Relaxed surfaces of SiTe4 (P-4)

Miller indices refer to the conventional cell with roughly a = 5.4 Å, c = 5.8 Å. A slab's termination, or an adsorbate's site, needn't be the most stable one. Unless it was free, the lattice is the bulk crystal's, which may come from another functional.

A (001) slab (3 Si and 12 Te atoms), relaxed in r2SCAN+rVV10 with the first 5 atoms held:
15
Lattice="5.6379 0 0 0 5.6379 0 0 0 27.5731" pbc="T T F"
Te 4.593 1.929 12.482
Te 1.045 3.709 12.482
Si 0 0 13.787
Te 1.929 1.045 15.091
Te 3.709 4.593 15.091
Te 4.626 1.901 7.029
Te 1.012 3.737 7.029
Si 0 0 8.396
Te 1.929 1.041 9.702
Te 3.709 4.596 9.702
Te 4.596 1.929 17.871
Te 1.041 3.709 17.871
Si 0 0 19.178
Te 1.901 1.012 20.544
Te 3.737 4.626 20.544
